Relaxed structures: Fm-3m VH2(111) on Pnma TiSi(110)

10 cells of VH2(111) on 2 of TiSi(110), with [1-21] along [001]; the film is strained by +0.7% and −2.6% in the plane and +0.5% along its normal. The learned potential PET-MAD placed the film on the substrate, for up to three pairs of terminations. DFT then relaxed up to 6 Å on each side of the interface, with the rest of the substrate held and the rest of the film rigid, and the same atoms of each slab alone.

The strained slab of Fm-3m VH2(111) alone (80 H and 40 V atoms), relaxed in r2SCAN+rVV10:
120
Lattice="4.9881 0 0 0 14.8865 0 0 0 22.4" pbc="T T F"
H 3.532 0.455 6.769
H 1.038 1.944 6.77
H 3.532 3.433 6.769
H 1.038 4.921 6.769
H 3.532 6.41 6.77
H 1.038 7.899 6.77
H 3.532 9.387 6.769
H 1.038 10.876 6.769
H 3.532 12.364 6.77
H 1.038 13.853 6.769
V 1.856 0.455 7.607
V 4.349 1.944 7.607
V 1.856 3.433 7.607
V 4.35 4.921 7.607
V 1.856 6.41 7.607
V 4.35 7.899 7.607
V 1.856 9.387 7.607
V 4.35 10.876 7.607
V 1.856 12.365 7.607
V 4.35 13.853 7.607
H 0.168 0.455 8.159
H 2.662 1.944 8.159
H 0.168 3.433 8.159
H 2.663 4.921 8.159
H 0.168 6.41 8.159
H 2.662 7.899 8.159
H 0.169 9.387 8.159
H 2.663 10.876 8.159
H 0.168 12.364 8.159
H 2.663 13.853 8.159
H 1.862 0.456 9.361
H 4.356 1.944 9.361
H 1.862 3.433 9.361
H 4.356 4.922 9.361
H 1.862 6.41 9.361
H 4.356 7.899 9.361
H 1.862 9.387 9.361
H 4.356 10.876 9.361
H 1.862 12.365 9.361
H 4.356 13.854 9.361
V 0.178 0.456 9.983
V 2.672 1.944 9.983
V 0.178 3.433 9.983
V 2.672 4.922 9.983
V 0.178 6.41 9.983
V 2.672 7.899 9.983
V 0.178 9.388 9.983
V 2.672 10.876 9.983
V 0.178 12.365 9.983
V 2.672 13.854 9.983
H 3.488 0.456 10.598
H 0.994 1.945 10.598
H 3.488 3.433 10.598
H 0.994 4.922 10.598
H 3.488 6.411 10.598
H 0.994 7.899 10.598
H 3.488 9.388 10.599
H 0.994 10.877 10.598
H 3.488 12.365 10.598
H 0.994 13.854 10.598
H 0.197 0.456 11.799
H 2.691 1.945 11.799
H 0.197 3.433 11.799
H 2.691 4.922 11.799
H 0.197 6.411 11.799
H 2.691 7.899 11.799
H 0.197 9.388 11.799
H 2.691 10.877 11.799
H 0.197 12.365 11.799
H 2.691 13.854 11.799
V 3.506 0.457 12.408
V 1.012 1.946 12.408
V 3.506 3.434 12.408
V 1.012 4.923 12.408
V 3.506 6.412 12.408
V 1.012 7.9 12.408
V 3.506 9.389 12.408
V 1.012 10.878 12.408
V 3.506 12.366 12.408
V 1.012 13.855 12.408
H 1.822 0.455 13.03
H 4.316 1.944 13.03
H 1.822 3.433 13.03
H 4.316 4.921 13.03
H 1.822 6.41 13.03
H 4.316 7.899 13.03
H 1.822 9.387 13.03
H 4.316 10.876 13.03
H 1.822 12.365 13.03
H 4.316 13.853 13.03
H 3.509 0.449 14.227
H 1.014 1.938 14.227
H 3.509 3.427 14.227
H 1.014 4.915 14.227
H 3.509 6.404 14.227
H 1.014 7.893 14.227
H 3.509 9.381 14.227
H 1.014 10.87 14.227
H 3.509 12.359 14.227
H 1.014 13.847 14.227
V 1.821 0.45 14.774
V 4.315 1.939 14.774
V 1.821 3.427 14.774
V 4.315 4.916 14.774
V 1.821 6.405 14.774
V 4.315 7.893 14.774
V 1.821 9.382 14.774
V 4.315 10.871 14.774
V 1.821 12.359 14.774
V 4.315 13.848 14.774
H 0.151 0.449 15.562
H 2.645 1.938 15.562
H 0.151 3.426 15.562
H 2.645 4.915 15.562
H 0.151 6.404 15.562
H 2.645 7.892 15.562
H 0.151 9.381 15.562
H 2.645 10.87 15.562
H 0.151 12.358 15.562
H 2.645 13.847 15.562

The interface (80 H, 32 Si, 32 Ti and 40 V atoms), relaxed in r2SCAN+rVV10:
184
Lattice="4.9881 0 0 0 14.8865 0 0 0 35.84" pbc="T T F"
Si 1.836 0.611 6.947
Si 1.836 8.054 6.947
Ti 4.349 0.014 7.564
Ti 4.349 7.457 7.564
Si 3.133 2.145 8.147
Ti 0.602 2.746 8.064
Si 3.133 9.588 8.147
Ti 0.602 10.189 8.064
Si 0.633 5.261 8.418
Si 0.633 12.705 8.418
Ti 3.092 4.509 9.076
Ti 3.092 11.953 9.076
Ti 1.853 7.362 9.475
Ti 1.853 14.805 9.475
Si 4.268 6.593 9.894
Si 4.268 14.037 9.894
Si 1.816 2.371 10.198
Si 1.816 9.814 10.198
Ti 4.36 1.622 10.572
Ti 4.36 9.065 10.572
Ti 0.645 4.509 11.014
Ti 0.645 11.952 11.014
Si 3.232 3.751 11.48
Si 3.232 11.195 11.48
Si 0.725 6.955 11.746
Si 0.725 14.399 11.746
Ti 3.129 6.202 12.167
Ti 3.129 13.646 12.167
Ti 1.855 1.627 12.619
Ti 1.855 9.07 12.619
Si 4.266 0.879 13.036
Si 4.266 8.322 13.036
Si 1.772 4.101 13.315
Si 1.772 11.544 13.315
Ti 4.349 3.353 13.732
Ti 4.349 10.796 13.732
Ti 0.628 6.228 14.186
Ti 0.636 13.681 14.184
Si 3.214 5.481 14.57
Si 3.206 12.944 14.573
Si 0.743 1.257 14.91
Si 0.714 8.685 14.921
Ti 3.134 7.938 15.277
Ti 3.171 0.52 15.374
Ti 1.885 3.378 15.826
Ti 1.856 10.848 15.79
Si 4.328 2.633 16.25
Si 4.252 10.049 16.202
Si 1.824 5.88 16.411
Si 1.817 13.363 16.425
Ti 4.398 12.545 16.722
Ti 4.386 5.117 16.752
Ti 0.691 0.547 17.39
Ti 0.591 7.889 17.416
Si 3.082 7.332 17.808
Si 3.239 14.576 17.981
Si 0.657 10.373 18.108
Si 0.632 2.993 18.255
Ti 3.12 2.168 18.45
Ti 3.103 9.805 18.517
Ti 2.043 5.062 18.787
Ti 1.853 12.505 18.755
Si 4.596 5.961 19.092
Si 4.365 12.191 19.112
H 1.15 14.763 20.028
H 3.581 4.315 20.107
H 1.485 8.748 20.113
H 3.67 1.509 20.184
H 1.33 2.907 20.267
H 3.741 10.154 20.309
H 1.523 5.837 20.427
H 3.839 7.377 20.442
H 1.445 11.848 20.464
H 3.813 13.337 20.455
V 0.544 10.267 20.746
V 0.44 1.437 20.826
V 2.862 14.803 20.76
V 2.908 2.929 21.034
V 0.493 4.333 21.007
V 0.577 7.329 20.964
V 0.521 13.35 21.024
V 3.142 5.808 21.119
V 2.979 8.8 21.138
V 3.08 11.767 21.095
H 2.102 1.381 21.535
H 4.582 14.85 21.485
H 4.619 2.874 21.577
H 4.737 8.827 21.569
H 2.154 10.308 21.614
H 4.78 11.754 21.624
H 2.22 13.319 21.604
H 2.163 4.397 21.685
H 4.813 5.848 21.69
H 2.223 7.284 21.66
H 0.461 1.373 22.694
H 0.51 10.306 22.72
H 2.966 14.795 22.676
H 2.979 2.834 22.833
H 0.501 4.341 22.83
H 0.514 7.33 22.809
H 0.489 13.298 22.816
H 3 5.834 22.909
H 3.011 8.821 22.891
H 2.992 11.811 22.869
V 2.132 1.355 23.386
V 4.671 2.836 23.421
V 4.699 8.834 23.43
V 2.172 10.303 23.42
V 4.684 11.792 23.415
V 2.18 13.321 23.405
V 4.637 14.792 23.373
V 2.18 4.331 23.456
V 4.686 5.84 23.454
V 2.184 7.331 23.469
H 3.82 1.368 24.021
H 1.352 2.838 24.039
H 3.868 4.333 24.049
H 1.373 5.831 24.045
H 3.875 7.342 24.048
H 1.374 8.825 24.044
H 3.859 10.31 24.041
H 1.372 11.815 24.029
H 3.861 13.295 24.03
H 1.323 14.777 24.026
H 2.161 1.372 25.236
H 4.655 2.86 25.236
H 2.161 4.349 25.236
H 4.655 5.838 25.236
H 2.161 7.326 25.236
H 4.655 8.815 25.236
H 2.161 10.303 25.236
H 4.655 11.792 25.236
H 2.161 13.281 25.236
H 4.655 14.77 25.236
V 3.841 1.373 25.845
V 1.347 2.861 25.845
V 3.841 4.35 25.845
V 1.347 5.839 25.845
V 3.841 7.327 25.845
V 1.347 8.816 25.845
V 3.841 10.305 25.845
V 1.347 11.793 25.845
V 3.841 13.282 25.845
V 1.347 14.771 25.845
H 0.536 1.371 26.467
H 3.03 2.86 26.467
H 0.536 4.348 26.467
H 3.03 5.837 26.467
H 0.536 7.325 26.467
H 3.03 8.814 26.467
H 0.536 10.303 26.467
H 3.03 11.791 26.467
H 0.536 13.28 26.467
H 3.03 14.769 26.467
H 3.838 1.365 27.664
H 1.344 2.853 27.664
H 3.838 4.342 27.664
H 1.344 5.831 27.664
H 3.838 7.319 27.664
H 1.344 8.808 27.664
H 3.838 10.297 27.664
H 1.344 11.786 27.664
H 3.838 13.274 27.664
H 1.344 14.763 27.664
V 0.537 1.366 28.211
V 3.031 2.854 28.211
V 0.537 4.343 28.211
V 3.031 5.831 28.211
V 0.537 7.32 28.211
V 3.031 8.809 28.211
V 0.537 10.297 28.211
V 3.031 11.786 28.211
V 0.537 13.275 28.211
V 3.031 14.763 28.211
H 2.208 1.364 28.998
H 4.702 2.853 28.998
H 2.208 4.342 28.998
H 4.702 5.83 28.998
H 2.208 7.319 28.998
H 4.702 8.808 28.998
H 2.208 10.296 28.998
H 4.702 11.785 28.998
H 2.208 13.274 28.998
H 4.702 14.762 28.998
